Relaxed surfaces of RuNbO4 (I41md)

Miller indices refer to the conventional cell with roughly a = 6.9 Å, c = 5.9 Å. A slab's termination, or an adsorbate's site, needn't be the most stable one. Unless it was free, the lattice is the bulk crystal's, which may come from another functional.

A (310) slab (10 Nb, 40 O and 10 Ru atoms, net moment 10 μB), relaxed in r2SCAN with the first 24 atoms held:
60
Lattice="5.8109 0 0 -2.9055 10.7405 0 0 0 26.2732" pbc="T T F"
O 4.368 1.37 11.526
O 1.385 1.294 11.551
O 2.916 7.062 11.686
O -0.068 7.087 11.762
Ru 2.902 0 11.982
Nb 5.647 0 11.982
O 2.838 3.654 12.202
O 0.01 3.679 12.278
O -1.521 9.446 12.414
O 1.463 9.37 12.439
Nb -1.616 7.518 13.056
Ru 1.449 7.518 13.056
O 4.29 5.59 13.699
O 1.463 5.666 13.674
O 2.916 0.617 13.834
O -0.068 0.643 13.91
Ru -0.003 4.296 14.13
Nb 2.742 4.296 14.13
O -0.068 7.95 14.35
O 2.916 7.975 14.426
O 1.463 2.926 14.587
O 4.29 3.002 14.562
Ru 1.449 1.074 15.204
Nb 4.195 1.074 15.204
O 0.027 9.784 7.533
O 2.857 9.701 7.583
Nb 1.405 9.418 8.681
Ru -1.448 9.69 8.896
O 1.355 7.52 9.091
O -1.404 7.787 9.199
O -0.052 2.794 9.689
O 2.902 2.821 9.702
Ru 2.976 6.442 9.803
Nb -0.158 6.456 10.022
O 1.354 5.183 10.12
O 0.093 10.119 10.097
O 2.794 10.092 10.106
O 4.392 5.057 10.24
Nb 1.416 3.132 10.736
Ru 4.337 3.224 10.977
O 2.833 4.936 16.031
O 0.02 4.979 16.041
O 1.35 9.925 15.957
O -1.403 10 15.958
Nb -0.149 8.524 16.109
Ru 2.954 8.623 16.249
O -0.054 1.425 16.487
O 2.91 1.596 16.615
O -1.436 7.277 16.801
O 1.363 7.469 16.835
Ru 4.332 5.345 17.316
Nb 1.386 5.494 17.555
O 4.399 3.525 18.045
O 1.31 3.543 18.118
Nb -0.031 2.009 18.306
Ru 2.868 2.311 18.372
O 2.909 5.792 18.549
O -0.066 5.839 18.599
O 1.381 1.185 19.152
O 4.339 1.228 19.17
